Relaxed structures from a DFT study of C on Si's site next to interstitial O in SiC (P63mc)

They can include metastable forms and reference structures, such as a clean host or a free molecule. Learned potentials proposed many of the starting structures, and made any amorphous part.

A periodic cell (C81OSi79), relaxed in HSE06:
161
Lattice="-6.1457 10.6446 0 7.6821 -2.6612 -10.0564 -12.2914 -5.3223 0" pbc="T T T"
Si 0.039 -5.339 -10.052
Si 1.566 -2.693 -10.053
Si 3.072 0.008 -10.054
Si -7.695 2.657 -10.052
Si 3.041 5.319 -10.051
Si 1.511 7.963 -10.053
Si -4.6 2.72 -10.046
Si -1.548 2.725 -10.049
Si 1.534 2.667 -10.048
Si 4.535 -2.667 -9.949
C -3.13 5.317 -9.918
Si -0.059 5.299 -9.947
C -3.118 5.31 -8.292
C -6.15 -5.332 -8.175
C -3.076 -5.329 -8.181
C -7.685 -2.658 -8.177
C -4.613 -2.662 -8.186
C -1.533 -2.662 -8.186
C 1.543 -2.654 -8.179
C -9.219 -0.002 -8.162
C -6.149 0.005 -8.18
C -3.074 0.007 -8.187
C 0.004 0.007 -8.181
C 3.077 0.002 -8.164
C -10.761 2.657 -8.164
C -7.689 2.659 -8.165
C -4.619 2.662 -8.167
C -1.533 2.67 -8.17
C 1.543 2.661 -8.16
C -6.155 5.311 -8.177
C 4.605 -2.641 -8.095
C 0.04 5.303 -8.08
Si -6.155 -3.555 -7.565
Si -3.075 -3.555 -7.572
Si 0.013 -3.558 -7.577
Si -4.613 -0.881 -7.569
Si -1.533 -0.88 -7.572
Si -3.074 1.785 -7.559
Si -4.619 4.434 -7.553
Si -1.55 4.445 -7.559
Si -3.085 7.082 -7.551
Si -4.612 -6.211 -7.541
Si -7.68 -0.886 -7.544
Si 1.537 -0.884 -7.545
Si 4.609 -0.874 -7.506
Si -9.223 1.771 -7.535
Si -6.151 1.773 -7.539
Si 0.002 1.78 -7.542
Si 3.075 1.775 -7.535
Si -7.69 4.434 -7.541
Si 1.556 4.423 -7.498
Si 0.006 7.091 -7.508
C -6.164 -3.558 -5.684
C -3.073 -3.551 -5.692
C -4.613 -0.881 -5.684
C -1.531 -0.882 -5.689
C 1.539 -0.887 -5.652
C -3.073 1.787 -5.673
C -4.604 4.435 -5.659
C -1.551 4.441 -5.657
C -6.112 7.077 -5.708
C -3.071 7.083 -5.655
C -7.679 -6.2 -5.621
C -9.215 -3.547 -5.64
C -10.743 -0.895 -5.617
C -7.679 -0.887 -5.648
C -12.287 1.778 -5.626
C -9.22 1.774 -5.643
C -6.148 1.772 -5.643
C 0.002 1.777 -5.649
C -10.755 4.44 -5.645
C -7.687 4.439 -5.645
Si -4.634 -2.672 -5.115
Si -1.493 -2.683 -5.143
Si -3.073 0.019 -5.093
Si -9.219 -5.319 -5.016
Si -6.139 -5.313 -5.011
Si -10.75 -2.666 -5.013
Si -7.676 -2.659 -5.021
Si -9.212 0 -5.016
Si -6.143 -0.005 -5.023
Si 0 0 -5.036
Si -13.827 2.662 -5.022
Si -10.752 2.666 -5.017
Si -7.684 2.663 -5.022
Si -4.609 2.662 -5.034
Si -1.537 2.664 -5.034
Si -9.223 5.335 -5.022
Si -6.141 5.321 -5.039
Si -3.076 5.32 -5.02
Si 0 5.32 -5.027
Si -4.605 7.978 -5.039
C -4.631 -2.658 -3.257
C -7.616 7.954 -3.313
C -3.077 0.009 -3.204
C -9.221 -5.321 -3.134
C -10.749 -2.667 -3.131
C -7.661 -2.657 -3.124
C -12.292 -0.005 -3.14
C -9.212 0.001 -3.135
C -6.14 -0.011 -3.124
C -0.005 -0.005 -3.146
C -13.826 2.669 -3.136
C -10.752 2.67 -3.136
C -7.683 2.666 -3.135
C -4.605 2.657 -3.145
C -1.538 2.65 -3.141
C -12.273 5.348 -3.118
C -9.227 5.35 -3.121
C -6.142 5.323 -3.149
C -3.071 5.322 -3.138
C -4.609 7.982 -3.146
Si -3.043 -1.806 -2.912
Si -10.76 -4.442 -2.507
Si -7.682 -4.434 -2.504
Si -12.291 -1.782 -2.513
Si -9.206 -1.776 -2.509
Si -6.095 -1.793 -2.483
Si -13.825 0.891 -2.513
Si -10.753 0.889 -2.516
Si -7.677 0.886 -2.509
Si -4.605 0.881 -2.517
Si -1.546 0.866 -2.518
Si -15.369 3.548 -2.511
Si -3.07 3.546 -2.513
Si -12.285 3.567 -2.51
Si -9.22 3.567 -2.508
Si -6.141 3.552 -2.515
Si -7.674 6.233 -2.524
Si -4.609 6.209 -2.513
Si -10.745 6.283 -2.474
Si -6.163 8.859 -2.533
O -8.938 8.445 -1.377
C -10.774 -4.448 -0.618
C -12.295 -1.793 -0.623
C -9.189 -1.779 -0.622
C -1.589 0.826 -0.617
C -13.823 0.899 -0.625
C -10.754 0.889 -0.627
C -7.667 0.87 -0.622
C -4.611 0.897 -0.623
C -15.387 3.547 -0.62
C -3.07 3.549 -0.622
C -12.28 3.59 -0.621
C -9.232 3.584 -0.621
C -6.144 3.556 -0.623
C -13.843 6.204 -0.618
C -7.674 6.222 -0.612
C -4.612 6.209 -0.622
C -6.212 8.853 -0.616
C -5.982 -1.878 -0.532
C -10.763 6.437 -0.524
C -9.487 8.747 -0.123
Si -10.747 -2.673 -0.006
Si -15.364 0.007 -0.004
Si -12.295 -0.005 -0.011
Si -9.213 -0.003 -0.01
Si -1.552 2.632 -0.002
Si -13.831 2.682 -0.006
Si -10.758 2.674 -0.011
Si -7.68 2.671 -0.007

A periodic cell (C81OSi79), relaxed in DD-r2SCAN (15.1% exact exchange):
161
Lattice="-6.1389 10.6329 0 7.6736 -2.6582 -10.0476 -12.2778 -5.3164 0" pbc="T T T"
Si 0.036 -5.333 -10.041
Si 1.561 -2.689 -10.042
Si 3.066 0.008 -10.043
Si -7.688 2.654 -10.042
Si -4.597 2.716 -10.035
Si -1.547 2.72 -10.038
Si 1.531 2.664 -10.038
Si 3.037 5.313 -10.041
Si 1.508 7.953 -10.043
Si 4.528 -2.66 -9.937
C -3.127 5.314 -9.906
Si -0.063 5.294 -9.945
C -3.116 5.305 -8.275
C -6.145 -5.326 -8.166
C -3.074 -5.324 -8.173
C -7.678 -2.656 -8.169
C -4.61 -2.659 -8.178
C -1.532 -2.659 -8.178
C 1.54 -2.652 -8.17
C -9.211 -0.003 -8.154
C -6.144 0.005 -8.171
C -3.072 0.007 -8.178
C 0.003 0.007 -8.173
C 3.071 0.002 -8.156
C -10.751 2.654 -8.155
C -7.681 2.656 -8.157
C -4.615 2.659 -8.159
C -1.533 2.666 -8.162
C 1.539 2.658 -8.152
C -6.15 5.305 -8.168
C 4.598 -2.637 -8.086
C 0.038 5.298 -8.077
Si -6.149 -3.55 -7.556
Si -3.073 -3.551 -7.564
Si 0.011 -3.554 -7.568
Si -4.609 -0.881 -7.56
Si -1.533 -0.88 -7.563
Si -3.072 1.782 -7.551
Si -4.609 -6.205 -7.533
Si -7.673 -0.885 -7.536
Si 1.534 -0.883 -7.537
Si 4.602 -0.872 -7.498
Si -9.214 1.769 -7.527
Si -6.146 1.771 -7.532
Si 0.001 1.778 -7.534
Si 3.069 1.773 -7.527
Si -7.683 4.429 -7.533
Si -4.617 4.428 -7.544
Si -1.548 4.439 -7.549
Si 1.551 4.419 -7.492
Si -3.083 7.076 -7.54
Si 0.004 7.083 -7.501
C -6.157 -3.554 -5.677
C -3.07 -3.547 -5.686
C -4.61 -0.881 -5.677
C -1.531 -0.882 -5.683
C -3.071 1.784 -5.666
C -4.601 4.429 -5.652
C -6.107 7.069 -5.701
C -7.672 -6.193 -5.615
C -9.206 -3.543 -5.634
C -10.732 -0.894 -5.613
C -7.672 -0.886 -5.642
C 1.536 -0.887 -5.645
C -12.275 1.775 -5.62
C -9.211 1.772 -5.637
C -6.143 1.77 -5.638
C 0 1.775 -5.643
C -10.745 4.434 -5.639
C -7.68 4.433 -5.639
C -1.55 4.435 -5.65
C -3.069 7.075 -5.648
Si -4.629 -2.669 -5.106
Si -1.492 -2.68 -5.135
Si -3.07 0.018 -5.086
Si -9.21 -5.313 -5.01
Si -6.133 -5.308 -5.006
Si -10.739 -2.662 -5.008
Si -7.669 -2.656 -5.015
Si -9.204 -0.001 -5.01
Si -6.138 -0.005 -5.018
Si -0.002 -0.001 -5.031
Si -13.812 2.659 -5.016
Si -10.741 2.662 -5.012
Si -7.677 2.66 -5.017
Si -4.605 2.658 -5.027
Si -1.537 2.66 -5.028
Si -9.214 5.328 -5.018
Si -6.135 5.315 -5.033
Si -3.073 5.313 -5.015
Si -0.001 5.313 -5.02
Si -4.601 7.969 -5.033
C -7.609 7.944 -3.309
C -4.624 -2.655 -3.25
C -3.075 0.007 -3.199
C -9.212 -5.315 -3.131
C -10.739 -2.665 -3.128
C -7.654 -2.654 -3.121
C -12.28 -0.005 -3.136
C -9.203 0.001 -3.132
C -6.134 -0.011 -3.121
C -0.006 -0.005 -3.142
C -1.538 2.647 -3.137
C -13.812 2.665 -3.132
C -10.741 2.666 -3.132
C -7.676 2.662 -3.132
C -4.601 2.653 -3.141
C -12.261 5.341 -3.115
C -9.217 5.343 -3.119
C -6.136 5.316 -3.145
C -3.069 5.315 -3.134
C -4.605 7.972 -3.143
Si -3.039 -1.805 -2.902
Si -10.75 -4.437 -2.504
Si -7.675 -4.429 -2.5
Si -12.278 -1.781 -2.509
Si -9.197 -1.774 -2.506
Si -6.09 -1.79 -2.481
Si -13.811 0.889 -2.51
Si -10.742 0.888 -2.512
Si -7.67 0.884 -2.505
Si -4.601 0.879 -2.513
Si -1.546 0.864 -2.514
Si -15.353 3.544 -2.507
Si -6.136 3.547 -2.511
Si -3.068 3.541 -2.509
Si -12.272 3.562 -2.506
Si -9.211 3.562 -2.505
Si -7.667 6.223 -2.522
Si -4.605 6.202 -2.509
Si -10.734 6.274 -2.473
Si -6.156 8.849 -2.53
O -8.921 8.443 -1.371
C -10.763 -4.443 -0.617
C -12.283 -1.791 -0.621
C -9.182 -1.778 -0.621
C -1.588 0.825 -0.615
C -13.81 0.898 -0.623
C -10.743 0.888 -0.625
C -7.661 0.87 -0.62
C -4.608 0.896 -0.62
C -15.37 3.543 -0.618
C -3.069 3.545 -0.62
C -12.268 3.585 -0.62
C -9.222 3.579 -0.62
C -6.139 3.552 -0.621
C -13.828 6.197 -0.616
C -7.667 6.215 -0.611
C -4.608 6.202 -0.62
C -6.204 8.843 -0.615
C -5.985 -1.871 -0.534
C -10.751 6.421 -0.526
C -9.477 8.744 -0.115
Si -10.737 -2.67 -0.005
Si -12.282 -0.005 -0.01
Si -9.205 -0.003 -0.009
Si -1.551 2.63 0
Si -13.817 2.678 -0.005
Si -10.747 2.671 -0.009
Si -7.673 2.667 -0.005
Si -3.071 5.323 -0.003

A periodic cell (C81OSi79), relaxed in r2SCAN:
161
Lattice="-6.1558 10.6621 0 7.6947 -2.6655 -10.0771 -12.3115 -5.3311 0" pbc="T T T"
Si 0.035 -5.347 -10.071
Si 1.565 -2.695 -10.072
Si 3.075 0.008 -10.073
Si -7.709 2.661 -10.071
Si -4.61 2.723 -10.064
Si -1.55 2.726 -10.068
Si 1.536 2.671 -10.067
Si 3.046 5.327 -10.071
Si 1.513 7.975 -10.072
Si 4.54 -2.667 -9.966
Si -0.061 5.308 -9.973
C -3.134 5.33 -9.933
C -3.125 5.32 -8.297
C -6.161 -5.34 -8.19
C -3.083 -5.338 -8.197
C -7.699 -2.663 -8.193
C -4.622 -2.667 -8.203
C -1.537 -2.667 -8.203
C 1.544 -2.659 -8.194
C -9.236 -0.003 -8.178
C -6.161 0.005 -8.196
C -3.08 0.007 -8.203
C 0.003 0.007 -8.197
C 3.08 0.002 -8.18
C -10.781 2.661 -8.18
C -7.703 2.663 -8.181
C -4.628 2.667 -8.183
C -1.537 2.674 -8.186
C 1.544 2.665 -8.176
C -6.167 5.32 -8.192
C 4.611 -2.644 -8.11
C 0.038 5.312 -8.1
Si -4.621 -6.222 -7.555
Si -6.166 -3.56 -7.578
Si -3.081 -3.561 -7.586
Si 0.011 -3.564 -7.59
Si -7.694 -0.887 -7.558
Si -4.622 -0.883 -7.583
Si -1.537 -0.882 -7.586
Si 1.538 -0.885 -7.559
Si -6.163 1.776 -7.554
Si -3.081 1.787 -7.573
Si 0.001 1.783 -7.556
Si -7.704 4.441 -7.556
Si -4.63 4.44 -7.566
Si -1.552 4.451 -7.57
Si -3.091 7.096 -7.562
Si 4.614 -0.875 -7.52
Si -9.24 1.774 -7.549
Si 3.078 1.778 -7.549
Si 1.556 4.431 -7.514
Si 0.004 7.102 -7.522
C -9.231 -3.553 -5.651
C -6.174 -3.563 -5.694
C -3.079 -3.557 -5.703
C -7.693 -0.889 -5.658
C -4.622 -0.883 -5.694
C -1.535 -0.884 -5.7
C 1.54 -0.889 -5.662
C -9.236 1.776 -5.654
C -6.16 1.775 -5.655
C -3.079 1.789 -5.684
C 0 1.779 -5.659
C -10.775 4.446 -5.656
C -7.701 4.445 -5.656
C -4.614 4.441 -5.669
C -1.554 4.447 -5.666
C -6.124 7.089 -5.718
C -3.077 7.095 -5.664
C -7.693 -6.21 -5.631
C -10.762 -0.897 -5.629
C -12.308 1.78 -5.637
Si -1.497 -2.688 -5.15
Si -4.642 -2.676 -5.121
Si -3.079 0.018 -5.101
Si -9.235 -5.328 -5.025
Si -6.15 -5.322 -5.021
Si -10.769 -2.67 -5.023
Si -7.69 -2.664 -5.03
Si -9.229 -0.001 -5.025
Si -6.155 -0.005 -5.033
Si -0.002 0 -5.045
Si -13.85 2.666 -5.03
Si -10.771 2.67 -5.026
Si -7.698 2.667 -5.031
Si -4.618 2.666 -5.042
Si -1.541 2.667 -5.042
Si -9.24 5.343 -5.033
Si -6.152 5.329 -5.048
Si -3.082 5.328 -5.03
Si -0.001 5.328 -5.035
Si -4.614 7.991 -5.047
C -4.637 -2.662 -3.259
C -7.63 7.966 -3.318
C -3.084 0.007 -3.209
C -0.006 -0.005 -3.152
C -4.614 2.66 -3.15
C -6.153 5.33 -3.155
C -4.618 7.994 -3.152
C -9.238 -5.33 -3.14
C -10.769 -2.672 -3.137
C -7.675 -2.662 -3.131
C -12.314 -0.005 -3.145
C -9.229 0.001 -3.141
C -6.151 -0.011 -3.131
C -13.85 2.673 -3.141
C -10.771 2.673 -3.142
C -7.697 2.67 -3.141
C -1.542 2.654 -3.147
C -3.078 5.33 -3.144
C -12.295 5.356 -3.124
C -9.242 5.357 -3.129
Si -3.049 -1.809 -2.913
Si -10.779 -4.45 -2.511
Si -7.696 -4.441 -2.508
Si -12.312 -1.786 -2.517
Si -9.222 -1.779 -2.513
Si -6.107 -1.795 -2.488
Si -13.849 0.892 -2.517
Si -10.772 0.89 -2.519
Si -7.691 0.887 -2.513
Si -4.614 0.881 -2.52
Si -1.55 0.866 -2.521
Si -15.395 3.554 -2.515
Si -12.306 3.572 -2.514
Si -9.236 3.572 -2.512
Si -6.153 3.556 -2.519
Si -3.077 3.551 -2.517
Si -7.688 6.24 -2.53
Si -4.618 6.219 -2.517
Si -10.763 6.291 -2.48
Si -6.173 8.873 -2.538
O -8.944 8.464 -1.376
C -10.793 -4.455 -0.619
C -12.317 -1.796 -0.623
C -9.208 -1.782 -0.623
C -1.592 0.827 -0.617
C -13.848 0.9 -0.625
C -10.773 0.89 -0.627
C -7.683 0.873 -0.622
C -4.621 0.898 -0.622
C -15.412 3.553 -0.62
C -12.302 3.594 -0.622
C -9.247 3.588 -0.622
C -6.156 3.561 -0.623
C -3.077 3.555 -0.622
C -13.866 6.215 -0.618
C -7.688 6.232 -0.613
C -4.621 6.219 -0.622
C -6.22 8.867 -0.617
C -6.004 -1.874 -0.537
C -10.78 6.436 -0.528
C -9.504 8.769 -0.113
Si -10.767 -2.678 -0.004
Si -12.316 -0.005 -0.009
Si -9.23 -0.003 -0.009
Si -1.556 2.637 0
Si -13.855 2.685 -0.004
Si -10.776 2.678 -0.009
Si -7.694 2.675 -0.005
Si -3.079 5.338 -0.002
